Relaxed structures: P63/mmc MoSe2(0001) on Amm2 BaTiO3(100)

5 cells of MoSe2(0001) on 3 of BaTiO3(100), with [1-100] along [001]; the film is strained by +2.8% and −0.9% in the plane and −0.2% along its normal. The learned potential PET-MAD placed the film on the substrate, for up to three pairs of terminations. DFT then relaxed up to 6 Å on each side of the interface, with the rest of the substrate held and the rest of the film rigid, and the same atoms of each slab alone.

The interface (15 Ba, 20 Mo, 45 O, 40 Se and 15 Ti atoms), relaxed in r2SCAN+rVV10:
135
Lattice="4.024 4.0134 0 -8.0162 4.0134 0 0 0 57.6" pbc="T T F"
O -3.857 2.098 6.779
O 0.157 2.098 6.779
O -5.915 4.159 6.78
O -1.902 4.159 6.78
O 2.112 4.159 6.78
O -3.846 6.111 6.779
Ti -2.057 1.95 6.9
Ti 1.956 1.95 6.9
Ti -2.047 5.963 6.9
Ba -8.008 4.019 8.697
Ba -3.995 4.019 8.697
Ba 0.019 4.02 8.697
O -1.939 2.068 8.778
O -5.942 6.081 8.778
O -1.928 6.081 8.778
Ti -2.062 1.947 10.781
Ti 1.951 1.947 10.781
O -3.906 2.064 10.765
O 0.108 2.065 10.765
O -5.95 4.114 10.766
O -1.936 4.114 10.766
O 2.077 4.114 10.766
Ti -2.051 5.961 10.781
O -3.895 6.078 10.765
Ba 0.005 0.005 12.746
O -1.946 2.062 12.746
O 2.067 2.062 12.746
Ba -3.998 4.019 12.746
Ba 0.016 4.019 12.746
O -1.936 6.075 12.746
Ti -2.043 1.965 14.732
Ti 1.97 1.965 14.732
O -3.927 2.055 14.732
O 0.087 2.055 14.732
O -5.961 4.095 14.732
O -1.947 4.095 14.732
O 2.066 4.095 14.732
Ti -2.032 5.979 14.732
O -3.916 6.069 14.732
Ba 0.005 0.005 16.718
O -1.946 2.062 16.718
O 2.067 2.062 16.718
Ba -3.998 4.019 16.718
Ba 0.016 4.019 16.718
O -1.936 6.075 16.718
Ti -2.043 1.965 18.704
Ti 1.97 1.965 18.704
O -3.927 2.055 18.704
O 0.087 2.055 18.704
O -5.961 4.095 18.704
O -1.947 4.095 18.704
O 2.066 4.095 18.704
Ti -2.032 5.979 18.704
O -3.916 6.069 18.704
Ba 0.007 0.008 20.671
O -1.947 2.061 20.665
O 2.065 2.059 20.667
Ba -3.995 4.022 20.671
Ba 0.018 4.022 20.671
O -1.937 6.074 20.666
Ti -2.026 1.982 22.726
O 0.072 2.05 22.7
Ti 1.984 1.98 22.726
O -3.941 2.051 22.697
O -5.966 4.081 22.7
O -1.952 4.081 22.698
O 2.061 4.081 22.695
Ti -2.017 5.996 22.726
O -3.93 6.063 22.696
O -1.949 2.06 24.608
O 2.071 2.068 24.608
Ba -3.997 4.021 24.581
Ba 0.02 4.023 24.579
Ba 4.021 4.011 24.587
O -1.937 6.075 24.608
Se -4.478 2.585 27.867
Se -1.277 3.398 27.869
Se 1.945 4.207 27.859
Se -6.876 5.009 27.865
Se -3.664 5.807 27.86
Mo -2.617 2.05 29.51
Mo 0.595 2.856 29.506
Mo -5.017 4.459 29.506
Mo -1.808 5.263 29.509
Mo -4.209 7.67 29.505
Se -6.881 5.004 31.149
Se -4.48 2.596 31.154
Se -1.266 3.399 31.154
Se 1.948 4.199 31.153
Se -3.671 5.809 31.152
Se -2.628 2.037 34.385
Se 0.585 2.84 34.385
Se -5.03 4.445 34.385
Se -1.817 5.248 34.385
Se -4.219 7.656 34.385
Mo -4.49 2.581 36.036
Mo -1.277 3.384 36.036
Mo 1.936 4.186 36.036
Mo -6.892 4.989 36.036
Mo -3.679 5.792 36.036
Se -2.628 2.038 37.687
Se 0.585 2.84 37.687
Se -5.03 4.446 37.687
Se -1.817 5.248 37.687
Se -4.218 7.656 37.687
Se -4.489 2.577 40.934
Se -1.277 3.38 40.934
Se 1.936 4.182 40.934
Se -6.891 4.985 40.934
Se -3.678 5.788 40.934
Mo -2.628 2.033 42.583
Mo 0.585 2.835 42.583
Mo -5.03 4.441 42.583
Mo -1.817 5.243 42.583
Mo -4.219 7.651 42.583
Se -4.489 2.576 44.232
Se -1.276 3.378 44.232
Se 1.937 4.181 44.232
Se -6.891 4.984 44.232
Se -3.678 5.786 44.232
Se -2.636 2.035 47.519
Se 0.577 2.838 47.519
Se -5.037 4.444 47.519
Se -1.825 5.246 47.519
Se -4.226 7.654 47.519
Mo -4.498 2.579 49.159
Mo -1.286 3.382 49.159
Mo 1.927 4.184 49.159
Mo -6.9 4.987 49.159
Mo -3.687 5.79 49.159
Se -2.636 2.034 50.805
Se 0.577 2.836 50.805
Se -5.038 4.442 50.805
Se -1.825 5.244 50.805
Se -4.227 7.652 50.805

The strained slab of P63/mmc MoSe2(0001) alone (20 Mo and 40 Se atoms), relaxed in r2SCAN+rVV10:
60
Lattice="4.024 4.0134 0 -8.0162 4.0134 0 0 0 36" pbc="T T F"
Se -4.458 2.605 6.522
Se -1.245 3.407 6.522
Se 1.968 4.21 6.522
Se -6.86 5.013 6.522
Se -3.647 5.816 6.522
Mo -2.596 2.06 8.166
Mo 0.617 2.863 8.166
Mo -4.997 4.468 8.166
Mo -1.785 5.271 8.166
Mo -4.186 7.679 8.167
Se -4.458 2.605 9.813
Se -1.245 3.407 9.813
Se 1.968 4.21 9.813
Se -6.859 5.013 9.813
Se -3.647 5.815 9.813
Se -2.597 2.039 13.079
Se 0.615 2.842 13.079
Se -4.999 4.447 13.079
Se -1.786 5.25 13.079
Se -4.188 7.658 13.079
Mo -4.459 2.583 14.73
Mo -1.246 3.386 14.73
Mo 1.966 4.189 14.73
Mo -6.861 4.991 14.73
Mo -3.648 5.794 14.73
Se -2.597 2.04 16.381
Se 0.616 2.843 16.381
Se -4.999 4.448 16.381
Se -1.786 5.251 16.381
Se -4.188 7.659 16.381
Se -4.459 2.579 19.628
Se -1.246 3.382 19.628
Se 1.967 4.185 19.628
Se -6.861 4.987 19.628
Se -3.648 5.79 19.628
Mo -2.597 2.035 21.277
Mo 0.615 2.837 21.277
Mo -4.999 4.443 21.277
Mo -1.786 5.246 21.277
Mo -4.188 7.654 21.277
Se -4.459 2.578 22.926
Se -1.246 3.38 22.926
Se 1.967 4.183 22.926
Se -6.86 4.986 22.926
Se -3.647 5.788 22.926
Se -2.605 2.038 26.213
Se 0.608 2.84 26.213
Se -5.007 4.446 26.213
Se -1.794 5.248 26.213
Se -4.196 7.656 26.213
Mo -4.468 2.581 27.854
Mo -1.255 3.384 27.854
Mo 1.958 4.187 27.854
Mo -6.87 4.989 27.854
Mo -3.657 5.792 27.854
Se -2.606 2.036 29.499
Se 0.607 2.839 29.499
Se -5.007 4.444 29.499
Se -1.794 5.247 29.499
Se -4.196 7.655 29.499

The interface (15 Ba, 20 Mo, 45 O, 40 Se and 15 Ti atoms), relaxed in r2SCAN+rVV10:
135
Lattice="4.024 4.0134 0 -8.0162 4.0134 0 0 0 57.6" pbc="T T F"
O -1.946 2.065 6.966
O 2.067 2.065 6.966
Ba -8.012 4.011 7.013
Ba -3.998 4.011 7.013
Ba 0.015 4.011 7.013
O -1.935 6.078 6.966
O -3.943 2.046 8.872
Ti -2.029 1.973 8.858
O 0.071 2.046 8.872
O -5.968 4.082 8.872
O -1.955 4.082 8.872
O 2.058 4.082 8.872
Ti -6.032 5.987 8.858
Ti -2.019 5.987 8.858
O -3.932 6.06 8.872
O -1.947 2.062 10.901
O 2.067 2.062 10.901
Ba -8.01 4.017 10.909
Ba -3.997 4.017 10.909
Ba 0.017 4.017 10.909
O -1.936 6.076 10.901
Ti -2.043 1.965 12.871
Ti 1.97 1.965 12.871
O -3.927 2.055 12.871
O 0.087 2.055 12.871
O -5.961 4.095 12.871
O -1.947 4.095 12.871
O 2.066 4.095 12.871
Ti -2.032 5.979 12.871
O -3.916 6.069 12.871
Ba 0.005 0.005 14.857
O -1.946 2.062 14.857
O 2.067 2.062 14.857
Ba -3.998 4.019 14.857
Ba 0.016 4.019 14.857
O -1.936 6.075 14.857
Ti -2.043 1.965 16.842
Ti 1.97 1.965 16.842
O -3.927 2.055 16.842
O 0.087 2.055 16.842
O -5.961 4.095 16.842
O -1.947 4.095 16.842
O 2.066 4.095 16.842
Ti -2.032 5.979 16.842
O -3.916 6.069 16.842
Ba 0.005 0.005 18.828
O -1.946 2.062 18.828
O 2.067 2.062 18.828
Ba -3.998 4.019 18.828
Ba 0.016 4.019 18.828
O -1.936 6.075 18.828
Ti -2.06 1.949 20.797
Ti 1.954 1.949 20.796
O -3.909 2.061 20.812
O 0.103 2.063 20.812
O -5.955 4.112 20.812
O -1.94 4.106 20.809
O 2.074 4.11 20.812
Ti -2.052 5.959 20.807
O -3.905 6.075 20.809
O -1.936 2.07 22.808
O 2.076 2.072 22.809
O -1.933 6.078 22.791
Ba 0.001 0.01 22.883
Ba -3.999 4.017 22.864
Ba 0.02 4.014 22.883
Ti -2.083 1.959 24.689
Ti -6.052 5.939 24.687
Ti -2.055 5.955 24.693
O -3.892 2.08 24.757
O 0.163 2.092 24.805
O -5.935 4.129 24.758
O -1.917 4.145 24.774
O 2.105 4.171 24.806
O -3.864 6.099 24.776
Se -0.286 0.459 27.633
Se -2.655 2.841 27.629
Se 0.525 3.669 27.634
Se -5.117 5.307 27.63
Se -1.865 6.093 27.618
Mo -3.227 4.732 29.239
Mo -0.808 2.32 29.29
Mo 2.385 3.143 29.29
Mo -6.446 3.938 29.269
Mo -0.006 5.528 29.267
Se -0.274 0.461 30.937
Se -2.69 2.878 30.907
Se 0.526 3.683 30.936
Se -5.078 5.274 30.908
Se -1.881 6.074 30.896
Se -0.845 2.302 34.183
Se 2.368 3.105 34.183
Se -6.46 3.907 34.183
Se -3.247 4.71 34.183
Se -0.034 5.513 34.183
Mo -0.305 0.438 35.833
Mo -2.707 2.846 35.833
Mo 0.506 3.649 35.833
Mo -5.109 5.254 35.833
Mo -1.896 6.057 35.833
Se -0.845 2.303 37.484
Se 2.368 3.105 37.484
Se -6.459 3.908 37.484
Se -3.247 4.711 37.484
Se -0.034 5.513 37.484
Se -0.305 0.434 40.731
Se -2.707 2.842 40.731
Se 0.506 3.645 40.731
Se -5.108 5.25 40.731
Se -1.895 6.053 40.731
Mo -0.845 2.298 42.38
Mo 2.368 3.1 42.38
Mo -6.46 3.903 42.38
Mo -3.247 4.706 42.38
Mo -0.034 5.508 42.38
Se -0.304 0.432 44.029
Se -2.706 2.841 44.029
Se 0.507 3.643 44.029
Se -5.108 5.249 44.029
Se -1.895 6.051 44.029
Se -0.853 2.3 47.317
Se 2.36 3.103 47.317
Se -6.467 3.906 47.317
Se -3.254 4.708 47.317
Se -0.042 5.511 47.317
Mo -0.314 0.436 48.957
Mo -2.716 2.844 48.957
Mo 0.497 3.647 48.957
Mo -5.117 5.252 48.957
Mo -1.904 6.055 48.957
Se -0.853 2.299 50.602
Se 2.36 3.101 50.602
Se -6.468 3.904 50.602
Se -3.255 4.707 50.602
Se -0.042 5.509 50.602
